Relaxed structures from a DFT study of N on O's site next to N on O's site in Ga2O3 (C2/m)

They can include metastable forms and reference structures, such as a clean host or a free molecule. Learned potentials proposed many of the starting structures, and made any amorphous part.

A periodic cell (Ga68N2O100, charge +2), relaxed in HSE06:
170
Lattice="-3.3664 -4.563 -11.2802 -1.3865 -12.168 5.6401 -10.8923 6.084 -5.6401" pbc="T T T"
Ga -13.58 -1.505 -15.253
Ga -13.596 1.518 -15.259
O -13.118 -4.548 -13.482
O -13.112 -1.515 -13.486
O -13.109 1.527 -13.492
Ga -10.198 -3.037 -12.936
Ga -10.198 0.001 -12.942
O -9.216 -4.563 -12.643
O -9.213 -1.519 -12.648
Ga -13.463 -6.066 -12.31
Ga -13.434 -3.033 -12.327
Ga -13.412 0.014 -12.328
O -5.408 -4.547 -11.675
O -11.547 -6.073 -11.632
O -11.54 -3.049 -11.637
O -11.541 -0.008 -11.647
O -7.454 -6.064 -11.063
O -13.612 -7.597 -10.914
O -13.613 -4.556 -10.924
O -7.466 -3.041 -10.924
O -13.606 -1.532 -10.929
Ga -5.608 -5.966 -10.306
Ga -11.691 -1.539 -10.251
Ga -11.731 -10.655 -10.224
Ga -11.741 -7.618 -10.233
Ga -11.719 -4.572 -10.234
Ga -5.58 -2.982 -10.244
Ga -11.699 1.519 -10.24
O -9.816 -7.653 -9.94
Ga -8.835 -6.127 -9.856
O -9.776 -4.591 -9.853
O -9.779 -1.545 -9.887
O -9.798 1.507 -9.9
O -3.745 -6.095 -9.843
Ga -8.817 -9.171 -9.608
Ga -8.775 -3.059 -9.592
Ga -8.802 -0.012 -9.625
O -12.061 -12.169 -9.068
O -12.045 -9.132 -9.069
O -12.041 -6.09 -9.075
O -5.931 -4.481 -9.087
O -12.035 -3.057 -9.079
O -5.931 -1.49 -9.066
O -12.047 -0.019 -9.103
O -12.03 3.036 -9.063
N -6.547 -6.981 -8.603
N -7.714 -6.708 -8.318
O -8.33 -12.199 -7.855
O -8.33 -9.208 -7.834
O -8.351 -3.061 -7.796
O -8.363 0.02 -7.842
Ga -11.547 -0.032 -7.357
Ga -5.459 -13.677 -7.296
Ga -5.486 -10.63 -7.329
Ga -11.557 -9.123 -7.302
Ga -11.574 -6.1 -7.308
Ga -5.444 -4.518 -7.313
Ga -11.574 -3.064 -7.31
Ga -5.452 -1.501 -7.297
Ga -11.59 3.043 -7.285
O -4.485 -9.098 -7.068
O -10.516 -7.594 -7.078
Ga -5.426 -7.562 -7.065
O -10.536 -4.591 -7.054
O -4.482 -12.143 -7.034
O -10.59 -10.653 -7.005
O -4.445 -6.036 -6.981
O -4.458 -3.016 -7
O -10.582 -1.546 -7.006
O -10.631 1.509 -6.972
O -10.622 4.565 -6.977
Ga -8.693 -13.704 -6.689
Ga -8.681 -10.707 -6.676
Ga -2.53 -3.034 -6.697
Ga -8.675 -1.471 -6.685
Ga -8.7 1.536 -6.671
Ga -8.653 -7.723 -6.615
Ga -8.744 -4.389 -6.456
O -6.801 -13.686 -6.003
O -6.795 -10.648 -5.997
O -12.907 -9.118 -6.01
O -12.909 -6.088 -6.019
O -6.834 -4.604 -6.048
O -6.803 -1.519 -5.994
O -6.81 1.527 -5.992
O -6.807 -7.625 -5.858
O -8.858 -6.065 -5.367
O -8.847 -12.171 -5.278
O -2.689 -4.552 -5.274
O -2.688 -1.522 -5.294
O -8.869 0.021 -5.266
O -8.878 3.046 -5.262
O -8.853 -9.142 -5.246
O -8.853 -2.982 -5.193
Ga -6.954 -12.153 -4.591
Ga -13.088 -7.615 -4.599
Ga -6.932 -3.002 -4.551
Ga -6.961 0.024 -4.586
Ga -6.973 3.046 -4.579
Ga -6.968 -9.134 -4.515
Ga -6.952 -6.087 -4.546
O -5.057 -15.204 -4.276
O -5.048 -12.17 -4.273
O -5.045 -9.126 -4.278
O -11.165 -7.607 -4.304
O -5.034 -6.091 -4.259
O -11.156 -4.551 -4.309
O -5.036 -3.053 -4.277
O -11.205 -1.495 -4.275
O -5.045 -0.005 -4.271
O -11.251 1.549 -4.227
Ga -4.063 -13.69 -3.979
Ga -4.063 -10.652 -3.985
Ga -10.211 -9.138 -3.961
Ga -4.039 -7.618 -3.979
Ga -10.197 -6.085 -3.996
Ga -4.036 -4.57 -3.988
Ga -4.043 -1.523 -4.02
Ga -10.212 0.022 -3.971
Ga -10.239 -3.01 -3.924
O -7.305 -10.65 -3.41
O -7.339 -7.588 -3.384
O -7.299 -4.553 -3.444
O -7.299 -1.497 -3.429
O -7.303 1.527 -3.425
O -3.555 -1.538 -2.257
O -3.586 -13.688 -2.213
O -3.591 -10.653 -2.216
O -9.767 -9.121 -2.188
O -3.596 -7.629 -2.211
O -9.757 -6.078 -2.218
O -3.595 -4.573 -2.197
O -9.74 -3.023 -2.178
O -3.589 1.524 -2.231
Ga -6.858 -4.556 -1.652
Ga -6.855 -1.508 -1.662
Ga -6.839 -10.645 -1.634
Ga -6.852 -7.603 -1.62
O -5.843 -12.16 -1.358
O -5.85 -9.121 -1.369
O -5.858 -6.073 -1.364
O -11.989 -4.549 -1.381
O -5.86 -3.035 -1.382
Ga -3.922 -12.172 -1.061
Ga -3.933 -9.15 -1.055
Ga -3.962 -6.124 -1.09
Ga -3.942 -3.039 -1.095
Ga -3.926 0.008 -1.126
Ga -10.085 -7.595 -1.041
Ga -10.088 -4.561 -1.04
O -2.026 -9.147 -0.375
O -2.041 -6.144 -0.448
O -8.206 -4.574 -0.367
O -8.207 -7.604 -0.347
O -2.036 -3.061 -0.274
O -4.084 -10.653 0.352
O -4.092 -7.607 0.354
O -10.266 -6.092 0.369
O -4.061 -4.522 0.407
Ga -2.151 -4.737 0.815
Ga -2.195 -10.662 1.03
Ga -2.22 -7.655 1.044
O -6.438 -9.134 1.358
O -6.437 -6.11 1.359
Ga -5.442 -10.649 1.634
Ga -5.443 -7.625 1.657
O -2.514 -12.173 2.187
O -2.531 -9.146 2.201
O -2.544 -6.065 2.155
Ga -2.07 -12.156 3.96

A periodic cell (Ga68N2O100), relaxed in HSE06:
170
Lattice="-3.3664 -4.563 -11.2802 -1.3865 -12.168 5.6401 -10.8923 6.084 -5.6401" pbc="T T T"
Ga -13.571 1.512 -15.279
O -13.097 -4.572 -13.478
O -13.104 -1.529 -13.495
O -13.135 1.501 -13.503
Ga -10.21 -3.041 -12.944
Ga -10.209 -0.005 -12.944
O -9.217 -1.524 -12.656
O -9.218 -4.558 -12.65
Ga -13.431 -6.092 -12.313
Ga -13.432 -3.047 -12.326
Ga -13.447 -0.011 -12.331
O -5.41 -4.567 -11.652
O -11.559 -0.018 -11.653
O -11.544 -6.091 -11.618
O -11.549 -3.049 -11.642
O -13.589 -7.611 -10.897
O -7.465 -6.085 -10.908
O -13.588 -4.583 -10.897
O -7.462 -3.048 -10.915
O -13.602 -1.534 -10.919
Ga -11.711 -10.635 -10.217
Ga -11.715 -7.606 -10.21
Ga -5.573 -6.09 -10.237
Ga -11.704 -4.574 -10.204
Ga -5.574 -3.046 -10.237
Ga -11.711 -1.528 -10.239
Ga -11.725 1.511 -10.248
O -9.805 -7.608 -9.862
O -3.656 -6.095 -9.942
O -9.79 -4.563 -9.908
O -9.797 -1.528 -9.911
O -9.806 1.5 -9.93
Ga -8.808 -9.13 -9.613
Ga -8.809 -6.086 -9.611
Ga -8.805 -3.043 -9.616
Ga -8.808 -0.007 -9.628
O -12.059 -12.162 -9.082
O -5.91 -7.611 -9.076
O -5.908 -4.572 -9.078
O -12.046 -3.045 -9.069
O -5.906 -1.527 -9.077
O -12.055 -0.004 -9.079
O -11.983 3.063 -9.099
O -11.99 -9.107 -9.017
O -11.985 -6.107 -9.009
O -8.354 0.004 -7.851
O -8.348 -12.17 -7.847
O -8.418 -9.105 -7.824
O -8.417 -6.105 -7.821
O -8.345 -3.038 -7.841
Ga -5.451 -13.69 -7.3
Ga -5.434 -10.659 -7.302
Ga -5.455 -7.618 -7.298
Ga -5.443 -4.568 -7.303
Ga -11.591 -3.035 -7.292
Ga -5.459 -1.522 -7.3
Ga -11.595 0.001 -7.304
Ga -11.591 3.044 -7.309
Ga -11.577 -9.127 -7.222
Ga -11.576 -6.082 -7.216
O -10.595 4.567 -7.058
O -4.447 -12.179 -7.011
O -10.597 -10.668 -6.999
O -4.454 -9.134 -7.012
O -4.467 -6.097 -7.017
O -10.594 -4.542 -6.99
O -4.469 -3.041 -7.013
O -10.603 -1.514 -7.009
O -10.61 1.522 -7.012
Ga -8.688 -13.69 -6.686
Ga -8.675 -10.656 -6.678
Ga -8.675 -4.553 -6.672
Ga -2.567 -3.057 -6.707
Ga -8.689 -1.514 -6.681
Ga -8.696 1.533 -6.716
Ga -8.691 -7.606 -6.617
N -10.712 -7.605 -6.378
O -6.795 -13.698 -6.007
O -6.775 -10.673 -6.015
O -13.011 -9.204 -6.033
O -6.796 -7.61 -6.002
O -13.01 -6.004 -6.028
O -6.776 -4.541 -6.006
O -6.798 -1.508 -6
O -6.812 1.541 -6.023
O -8.842 -12.186 -5.274
O -8.776 -9.206 -5.252
O -2.731 -4.585 -5.273
O -8.841 -3.023 -5.266
O -2.711 -1.516 -5.278
O -8.851 0.007 -5.278
O -8.856 3.049 -5.302
O -8.775 -6.006 -5.247
N -11.075 -7.605 -4.902
Ga -13.095 -7.604 -4.663
Ga -6.952 -12.175 -4.598
Ga -6.939 -9.137 -4.58
Ga -6.94 -6.069 -4.573
Ga -6.953 -3.031 -4.589
Ga -6.968 0.006 -4.594
Ga -6.969 3.05 -4.607
O -5.048 -15.216 -4.277
O -5.04 -12.176 -4.277
O -5.034 -9.123 -4.281
O -5.039 -6.085 -4.266
O -11.189 -4.542 -4.281
O -5.04 -3.029 -4.263
O -11.183 -1.518 -4.264
O -5.054 0.008 -4.267
O -11.182 1.516 -4.27
Ga -10.21 -9.128 -4.063
Ga -10.209 -6.083 -4.057
Ga -4.06 -13.697 -3.981
Ga -4.062 -10.65 -3.985
Ga -4.048 -7.604 -3.979
Ga -4.064 -4.557 -3.977
Ga -10.191 -3.037 -3.976
Ga -4.053 -1.508 -3.982
Ga -10.19 -0.001 -3.976
Ga -10.193 3.036 -3.99
O -7.265 -10.661 -3.429
O -7.281 -7.603 -3.433
O -7.265 -4.543 -3.417
O -7.296 -1.513 -3.425
O -7.303 1.53 -3.442
O -9.802 -9.103 -2.271
O -9.796 -6.103 -2.263
O -3.613 -13.691 -2.207
O -3.629 -10.633 -2.21
O -3.602 -7.599 -2.203
O -3.6 -4.554 -2.202
O -9.727 -3.048 -2.198
O -3.597 -1.515 -2.204
O -3.597 1.521 -2.207
Ga -6.832 -10.644 -1.654
Ga -6.834 -7.597 -1.659
Ga -6.829 -4.554 -1.641
Ga -6.841 -1.515 -1.65
O -5.86 -12.17 -1.359
O -5.854 -9.118 -1.362
O -5.847 -6.078 -1.362
O -11.989 -4.562 -1.366
O -5.851 -3.031 -1.337
Ga -3.955 -12.157 -1.06
Ga -10.072 -7.604 -1.07
Ga -10.075 -4.575 -1.063
Ga -3.942 -9.119 -1.042
Ga -3.934 -6.08 -1.043
Ga -3.934 -3.036 -1.043
Ga -3.938 0.004 -1.045
O -2.052 -9.108 -0.365
O -8.197 -7.599 -0.383
O -2.045 -6.078 -0.364
O -8.189 -4.574 -0.356
O -2.043 -3.04 -0.371
O -4.119 -10.621 0.375
O -4.099 -7.595 0.367
O -10.231 -6.072 0.356
O -4.098 -4.559 0.372
Ga -2.219 -10.638 1.038
Ga -2.206 -7.604 1.046
Ga -2.203 -4.566 1.046
O -6.447 -9.114 1.372
O -6.431 -6.085 1.366
Ga -5.46 -10.635 1.662
Ga -5.444 -7.604 1.66
O -2.476 -12.189 2.184
O -2.546 -9.124 2.207
O -2.544 -6.084 2.207
Ga -2.086 -12.164 3.973

A periodic cell (Ga68N2O100, charge -2), relaxed in HSE06:
170
Lattice="-3.3664 -4.563 -11.2802 -1.3865 -12.168 5.6401 -10.8923 6.084 -5.6401" pbc="T T T"
Ga -13.569 1.515 -15.255
O -13.087 -4.556 -13.479
O -13.11 -1.524 -13.484
O -13.13 1.506 -13.479
Ga -10.208 -3.037 -12.938
Ga -10.206 0.008 -12.934
O -9.23 -4.562 -12.648
O -9.223 -1.515 -12.642
Ga -13.436 -6.081 -12.322
Ga -13.439 -3.044 -12.321
Ga -13.45 -0.005 -12.317
O -11.553 -6.077 -11.638
O -5.416 -4.569 -11.642
O -11.551 -3.035 -11.644
O -11.552 -0.011 -11.644
O -13.603 -7.601 -10.906
O -7.47 -6.089 -10.918
O -13.603 -4.558 -10.92
O -7.468 -3.046 -10.911
O -13.611 -1.524 -10.919
Ga -5.572 -6.099 -10.252
Ga -11.719 -10.638 -10.223
Ga -11.717 -7.592 -10.212
Ga -11.71 -4.557 -10.203
Ga -5.582 -3.054 -10.237
Ga -11.708 -1.517 -10.223
Ga -11.708 1.544 -10.243
O -9.794 -7.605 -9.915
O -3.658 -6.092 -9.91
O -9.784 -4.561 -9.925
O -9.785 -1.516 -9.916
O -9.783 1.519 -9.909
Ga -8.808 -9.125 -9.625
Ga -8.812 -6.085 -9.617
Ga -8.811 -3.041 -9.612
Ga -8.801 0.001 -9.616
O -12.061 -12.162 -9.067
O -12.054 -9.119 -9.066
O -5.897 -7.628 -9.097
O -12.016 -6.078 -9.068
O -5.915 -4.584 -9.084
O -12.012 -3.03 -9.075
O -5.906 -1.531 -9.075
O -12.031 0.015 -9.083
O -12.022 3.068 -9.096
O -8.331 -9.134 -7.854
O -8.313 -6.091 -7.856
O -8.311 -3.038 -7.852
O -8.368 -12.168 -7.842
O -8.323 0.007 -7.848
Ga -5.451 -10.671 -7.334
Ga -11.589 -9.114 -7.289
Ga -5.459 -7.629 -7.317
Ga -5.471 -4.586 -7.307
Ga -5.438 -1.529 -7.298
Ga -11.575 0.004 -7.303
Ga -11.58 3.056 -7.323
Ga -11.626 -6.075 -7.243
Ga -11.622 -3.039 -7.249
O -10.558 -4.559 -7.061
O -4.454 -12.179 -7.006
O -10.597 -10.644 -7.011
O -4.463 -9.145 -7.032
O -10.571 -7.611 -7.036
O -4.477 -6.105 -7.02
O -4.489 -3.072 -7.012
O -10.566 -1.506 -7.042
O -10.583 1.535 -7.023
O -10.591 4.571 -6.991
Ga -8.688 -13.692 -6.69
Ga -8.683 -10.649 -6.691
Ga -8.686 -7.607 -6.699
Ga -8.694 -4.564 -6.701
Ga -2.564 -3.044 -6.67
Ga -8.68 -1.52 -6.695
Ga -8.669 1.523 -6.687
O -6.803 -13.7 -6.003
O -6.792 -10.66 -6.023
O -12.941 -9.19 -6.022
O -6.8 -7.618 -6.018
N -12.966 -6.116 -5.975
O -6.81 -4.572 -6.008
O -6.793 -1.518 -6.004
O -6.774 1.526 -6.005
O -8.844 -12.171 -5.272
O -8.839 -9.145 -5.276
O -8.844 -6.098 -5.282
O -2.727 -4.591 -5.269
O -8.843 -3.033 -5.283
O -2.767 -1.616 -5.268
O -8.836 0.017 -5.28
O -8.84 3.045 -5.271
Ga -6.96 -12.179 -4.597
Ga -6.961 -9.133 -4.6
Ga -13.097 -7.525 -4.632
Ga -6.975 -6.085 -4.6
Ga -6.976 -3.04 -4.598
Ga -6.956 0.005 -4.596
Ga -6.953 3.049 -4.591
O -5.059 -15.228 -4.278
O -5.054 -12.183 -4.306
O -5.054 -9.12 -4.317
O -5.068 -6.077 -4.295
O -5.08 -3.052 -4.257
O -11.167 1.52 -4.278
O -11.152 -7.616 -4.233
O -11.141 -4.564 -4.211
O -11.149 -1.512 -4.241
O -5.067 -0.008 -4.241
Ga -4.073 -13.703 -3.989
Ga -4.083 -10.651 -4.013
Ga -10.182 -9.131 -3.972
Ga -4.078 -7.598 -3.996
Ga -10.184 -6.088 -3.97
Ga -4.075 -4.563 -3.984
Ga -10.183 -3.039 -3.972
Ga -4.073 -1.532 -3.981
Ga -10.178 0.003 -3.976
Ga -10.19 3.04 -3.981
O -7.269 -10.653 -3.432
O -7.295 -7.609 -3.439
O -7.324 -4.563 -3.439
O -7.318 -1.517 -3.435
O -7.305 1.527 -3.432
O -3.657 -10.649 -2.259
O -3.643 -13.733 -2.225
O -9.714 -9.128 -2.196
O -3.641 -7.567 -2.235
O -9.712 -6.086 -2.188
O -3.626 -4.555 -2.212
O -9.711 -3.036 -2.19
O -3.63 -1.528 -2.201
O -3.639 1.517 -2.192
Ga -6.828 -7.605 -1.659
Ga -6.863 -4.554 -1.664
Ga -6.854 -1.516 -1.661
Ga -6.786 -10.65 -1.65
O -5.833 -12.189 -1.372
O -5.832 -9.111 -1.377
O -5.874 -6.065 -1.379
O -5.871 -3.038 -1.374
O -11.976 -4.564 -1.331
Ga -3.872 -12.165 -1.05
Ga -3.87 -9.132 -1.053
Ga -10.066 -7.602 -1.043
Ga -3.946 -6.087 -1.041
Ga -10.071 -4.558 -1.043
Ga -3.947 -3.046 -1.047
Ga -3.943 -0.006 -1.048
O -8.177 -7.602 -0.357
O -2.04 -6.021 -0.398
O -8.191 -4.556 -0.352
O -2.038 -3.031 -0.384
N -2.071 -9.097 -0.34
O -4.195 -10.647 0.348
O -4.149 -7.513 0.363
O -10.235 -6.085 0.38
O -4.104 -4.54 0.358
Ga -2.185 -10.648 0.913
Ga -2.199 -7.689 1
Ga -2.193 -4.593 1.017
O -6.449 -9.115 1.401
O -6.451 -6.07 1.388
Ga -5.45 -10.647 1.662
Ga -5.449 -7.594 1.657
O -2.587 -12.15 2.246
O -2.588 -9.147 2.241
O -2.517 -6.115 2.17
Ga -2.083 -12.159 3.975
Ga -2.086 -9.14 3.972

A periodic cell (Ga68N2O100, charge +2), relaxed in DD-r2SCAN (26.5% exact exchange):
170
Lattice="-3.3153 -4.5262 -11.2031 -1.3831 -12.0698 5.6015 -10.7797 6.0349 -5.6015" pbc="T T T"
Ga -13.435 1.505 -15.153
Ga -13.417 -1.491 -15.146
O -12.959 -4.514 -13.39
O -12.955 -1.503 -13.391
O -12.952 1.514 -13.399
Ga -10.085 0.001 -12.853
Ga -10.084 -3.012 -12.848
O -9.105 -4.527 -12.56
O -9.101 -1.506 -12.565
Ga -13.311 -6.019 -12.226
Ga -13.282 -3.011 -12.241
Ga -13.261 0.013 -12.241
O -5.334 -4.509 -11.591
O -11.409 -3.024 -11.553
O -11.409 -0.007 -11.562
O -11.415 -6.025 -11.549
O -7.368 -6.013 -10.984
O -13.467 -4.52 -10.852
O -7.379 -3.017 -10.853
O -13.461 -1.519 -10.857
O -13.467 -7.536 -10.843
Ga -11.605 -10.569 -10.154
Ga -11.615 -7.557 -10.164
Ga -5.538 -5.919 -10.234
Ga -11.594 -4.533 -10.164
Ga -5.509 -2.96 -10.176
Ga -11.565 -1.525 -10.18
Ga -11.573 1.507 -10.169
O -9.709 -7.59 -9.869
Ga -8.739 -6.073 -9.788
O -3.693 -6.046 -9.771
O -9.673 -4.548 -9.787
O -9.673 -1.531 -9.817
O -9.69 1.494 -9.828
Ga -8.697 -0.011 -9.557
Ga -8.715 -9.097 -9.541
Ga -8.672 -3.032 -9.527
O -11.94 -12.071 -9.005
O -11.924 -9.058 -9.006
O -11.921 -6.041 -9.014
O -5.864 -4.446 -9.024
O -11.917 -3.03 -9.015
O -5.867 -1.48 -9.003
O -11.927 -0.018 -9.037
O -11.908 3.012 -8.999
N -6.469 -6.934 -8.547
N -7.628 -6.645 -8.256
O -8.23 -12.099 -7.801
O -8.232 -9.133 -7.78
O -8.264 0.019 -7.787
O -8.252 -3.038 -7.746
Ga -5.425 -10.547 -7.276
Ga -11.441 -9.049 -7.252
Ga -11.459 -6.052 -7.259
Ga -5.381 -4.482 -7.263
Ga -11.458 -3.04 -7.261
Ga -11.432 -0.033 -7.304
Ga -5.399 -13.567 -7.246
Ga -5.391 -1.489 -7.247
Ga -11.475 3.018 -7.233
O -4.424 -12.047 -6.987
O -10.477 -10.566 -6.96
O -4.424 -9.03 -7.017
O -10.404 -7.533 -7.032
Ga -5.358 -7.506 -7.016
O -10.424 -4.556 -7.01
O -4.4 -2.992 -6.953
O -10.469 -1.536 -6.96
O -4.387 -5.988 -6.935
O -10.518 1.497 -6.925
O -10.508 4.528 -6.93
Ga -8.597 -13.592 -6.643
Ga -8.587 -10.619 -6.628
Ga -8.559 -7.659 -6.569
Ga -2.492 -3.009 -6.649
Ga -8.58 -1.462 -6.637
Ga -8.605 1.523 -6.625
Ga -8.647 -4.359 -6.42
O -6.723 -13.575 -5.957
O -6.717 -10.562 -5.95
O -12.772 -9.045 -5.964
O -12.774 -6.038 -5.973
O -6.755 -4.569 -6.006
O -6.725 -1.508 -5.951
O -6.733 1.514 -5.948
O -6.728 -7.565 -5.819
O -8.766 -6.019 -5.335
O -2.655 -1.51 -5.258
O -8.756 -12.073 -5.245
O -8.762 -9.07 -5.213
O -2.657 -4.515 -5.24
O -8.762 -2.959 -5.165
O -8.778 0.02 -5.233
O -8.787 3.021 -5.229
Ga -6.883 -12.056 -4.559
Ga -12.957 -7.553 -4.567
Ga -6.889 0.023 -4.555
Ga -6.896 -9.063 -4.486
Ga -6.879 -6.039 -4.517
Ga -6.861 -2.979 -4.523
Ga -6.9 3.021 -4.549
O -11.053 -7.546 -4.272
O -11.043 -4.515 -4.277
O -5.003 -15.082 -4.243
O -4.995 -12.072 -4.239
O -4.991 -9.052 -4.243
O -4.98 -6.042 -4.226
O -4.983 -3.03 -4.243
O -11.092 -1.482 -4.242
O -4.992 -0.005 -4.239
O -11.137 1.538 -4.192
Ga -4.012 -13.58 -3.95
Ga -4.012 -10.566 -3.956
Ga -10.085 -6.036 -3.969
Ga -3.985 -4.533 -3.958
Ga -3.993 -1.511 -3.99
Ga -10.103 -9.064 -3.932
Ga -3.988 -7.556 -3.948
Ga -10.128 -2.985 -3.899
Ga -10.102 0.023 -3.942
O -7.238 -10.566 -3.385
O -7.271 -7.527 -3.363
O -7.233 -4.517 -3.422
O -7.232 -1.486 -3.407
O -7.237 1.515 -3.401
O -3.539 -13.578 -2.197
O -3.544 -10.567 -2.199
O -9.663 -9.048 -2.173
O -3.549 -7.566 -2.194
O -9.653 -6.03 -2.203
O -3.548 -4.536 -2.179
O -9.634 -3 -2.165
O -3.51 -1.525 -2.238
O -3.543 1.513 -2.216
Ga -6.793 -1.496 -1.652
Ga -6.776 -10.559 -1.623
Ga -6.788 -7.541 -1.611
Ga -6.796 -4.52 -1.643
O -5.783 -12.062 -1.351
O -5.79 -9.047 -1.362
O -5.798 -6.023 -1.357
O -11.871 -4.512 -1.374
O -5.801 -3.011 -1.374
Ga -3.881 -12.074 -1.052
Ga -3.92 -6.074 -1.078
Ga -3.902 -3.013 -1.083
Ga -3.886 0.01 -1.115
Ga -3.892 -9.075 -1.046
Ga -9.987 -7.534 -1.034
Ga -9.988 -4.525 -1.033
O -2.003 -9.073 -0.367
O -2.019 -6.093 -0.436
O -8.124 -4.538 -0.36
O -8.126 -7.543 -0.342
O -2.015 -3.034 -0.266
O -4.048 -10.566 0.347
O -4.056 -7.545 0.35
O -10.172 -6.043 0.363
O -4.026 -4.483 0.405
Ga -2.134 -4.693 0.819
Ga -2.176 -10.575 1.024
Ga -2.201 -7.59 1.037
O -6.381 -9.061 1.352
O -6.381 -6.061 1.353
Ga -5.388 -10.563 1.624
Ga -5.39 -7.564 1.647
O -2.53 -6.015 2.145
O -2.501 -12.074 2.174
O -2.517 -9.071 2.186
Ga -2.061 -12.058 3.933

A periodic cell (Ga68N2O100), relaxed in DD-r2SCAN (26.5% exact exchange):
170
Lattice="-3.3153 -4.5262 -11.2031 -1.3831 -12.0698 5.6015 -10.7797 6.0349 -5.6015" pbc="T T T"
Ga -13.411 1.499 -15.174
O -12.941 -4.535 -13.387
O -12.949 -1.518 -13.402
O -12.981 1.488 -13.411
Ga -10.096 -3.016 -12.855
Ga -10.095 -0.005 -12.856
O -9.107 -4.522 -12.566
O -9.105 -1.512 -12.572
Ga -13.281 -6.043 -12.229
Ga -13.282 -3.023 -12.24
Ga -13.297 -0.011 -12.246
O -5.336 -4.53 -11.568
O -11.417 -3.025 -11.558
O -11.427 -0.019 -11.57
O -11.412 -6.042 -11.536
O -13.445 -7.55 -10.826
O -7.378 -6.036 -10.838
O -13.443 -4.546 -10.827
O -7.375 -3.023 -10.845
O -13.457 -1.522 -10.848
Ga -5.505 -6.041 -10.167
Ga -5.505 -3.022 -10.167
Ga -11.584 -1.515 -10.169
Ga -11.598 1.499 -10.178
Ga -11.584 -10.55 -10.148
Ga -11.587 -7.545 -10.142
Ga -11.577 -4.537 -10.135
O -3.607 -6.046 -9.871
O -9.698 1.488 -9.859
O -9.697 -7.547 -9.791
O -9.682 -4.527 -9.837
O -9.689 -1.516 -9.84
Ga -8.703 -0.006 -9.561
Ga -8.703 -9.056 -9.546
Ga -8.704 -6.037 -9.544
Ga -8.7 -3.018 -9.549
O -11.938 -12.064 -9.019
O -11.87 -9.034 -8.956
O -5.847 -7.549 -9.012
O -5.845 -4.536 -9.015
O -11.925 -3.021 -9.007
O -5.843 -1.515 -9.014
O -11.933 -0.004 -9.016
O -11.864 3.039 -9.036
O -11.865 -6.057 -8.949
O -8.248 -12.072 -7.793
O -8.315 -9.032 -7.77
O -8.314 -6.056 -7.767
O -8.244 -3.013 -7.787
O -8.253 0.003 -7.797
Ga -5.391 -13.579 -7.25
Ga -5.374 -10.574 -7.252
Ga -5.384 -4.532 -7.253
Ga -5.401 -1.51 -7.251
Ga -11.478 0.001 -7.254
Ga -11.474 3.02 -7.259
Ga -11.461 -9.054 -7.175
Ga -5.395 -7.557 -7.248
Ga -11.46 -6.032 -7.17
Ga -11.474 -3.011 -7.243
O -4.39 -12.081 -6.966
O -10.482 -10.582 -6.954
O -4.397 -9.061 -6.967
O -4.411 -6.048 -6.971
O -4.413 -3.016 -6.968
O -10.488 -1.502 -6.964
O -10.496 1.509 -6.966
O -10.481 4.53 -7.013
O -10.48 -4.505 -6.945
Ga -2.531 -3.033 -6.661
Ga -8.6 1.52 -6.668
Ga -8.592 -13.58 -6.64
Ga -8.58 -10.571 -6.631
Ga -8.594 -7.544 -6.571
Ga -8.58 -4.516 -6.625
Ga -8.594 -1.502 -6.635
N -10.598 -7.544 -6.341
O -6.718 -13.588 -5.962
O -6.697 -10.587 -5.969
O -12.877 -9.131 -5.989
O -6.718 -7.548 -5.956
O -12.876 -5.955 -5.984
O -6.699 -4.504 -5.961
O -6.721 -1.496 -5.955
O -6.734 1.528 -5.976
O -8.766 3.025 -5.268
O -8.752 -12.088 -5.241
O -8.685 -9.132 -5.218
O -8.684 -5.956 -5.213
O -2.699 -4.549 -5.241
O -8.75 -2.999 -5.234
O -2.68 -1.505 -5.246
O -8.761 0.008 -5.245
N -10.963 -7.544 -4.861
Ga -6.88 -12.077 -4.566
Ga -12.966 -7.543 -4.631
Ga -6.88 -3.006 -4.558
Ga -6.895 0.006 -4.563
Ga -6.897 3.025 -4.574
Ga -6.866 -9.063 -4.548
Ga -6.867 -6.019 -4.542
O -4.995 -15.094 -4.245
O -4.987 -12.078 -4.246
O -4.981 -9.049 -4.249
O -4.985 -6.036 -4.234
O -11.078 -4.505 -4.249
O -4.987 -3.004 -4.231
O -11.072 -1.505 -4.232
O -5.001 0.008 -4.235
O -11.071 1.504 -4.237
Ga -4.01 -13.587 -3.953
Ga -4.012 -10.565 -3.958
Ga -10.101 -9.055 -4.032
Ga -3.997 -7.543 -3.951
Ga -10.1 -6.033 -4.027
Ga -4.003 -1.495 -3.955
Ga -10.084 3.012 -3.961
Ga -4.014 -4.52 -3.949
Ga -10.083 -3.012 -3.948
Ga -10.082 -0.001 -3.948
O -7.197 -10.576 -3.404
O -7.214 -7.542 -3.408
O -7.197 -4.506 -3.392
O -7.229 -1.5 -3.402
O -7.236 1.518 -3.417
O -9.696 -9.03 -2.253
O -3.567 -13.58 -2.192
O -3.584 -10.546 -2.196
O -3.555 -7.537 -2.188
O -9.691 -6.053 -2.246
O -3.553 -4.517 -2.187
O -9.623 -3.024 -2.183
O -3.551 -1.503 -2.19
O -3.551 1.508 -2.192
Ga -6.769 -10.558 -1.642
Ga -6.771 -7.535 -1.647
Ga -6.766 -4.516 -1.63
Ga -6.778 -1.503 -1.639
O -5.8 -12.073 -1.352
O -5.794 -9.044 -1.355
O -5.786 -6.028 -1.355
O -11.872 -4.525 -1.36
O -5.791 -3.006 -1.331
Ga -3.915 -12.059 -1.053
Ga -9.974 -7.542 -1.06
Ga -9.977 -4.537 -1.054
Ga -3.901 -9.045 -1.034
Ga -3.893 -6.03 -1.035
Ga -3.893 -3.011 -1.035
Ga -3.897 0.003 -1.037
O -2.03 -9.034 -0.359
O -8.116 -7.537 -0.376
O -2.023 -6.029 -0.358
O -2.02 -3.016 -0.364
O -8.108 -4.537 -0.35
O -4.084 -10.535 0.369
O -4.063 -7.534 0.361
O -10.137 -6.024 0.35
O -4.062 -4.522 0.366
Ga -2.201 -10.552 1.03
Ga -2.189 -7.542 1.039
Ga -2.186 -4.529 1.038
O -6.391 -9.041 1.366
O -6.374 -6.036 1.361
Ga -5.39 -7.543 1.65
Ga -5.407 -10.548 1.652
O -2.466 -12.09 2.169
O -2.533 -9.05 2.193
O -2.532 -6.034 2.193
Ga -2.078 -12.066 3.945
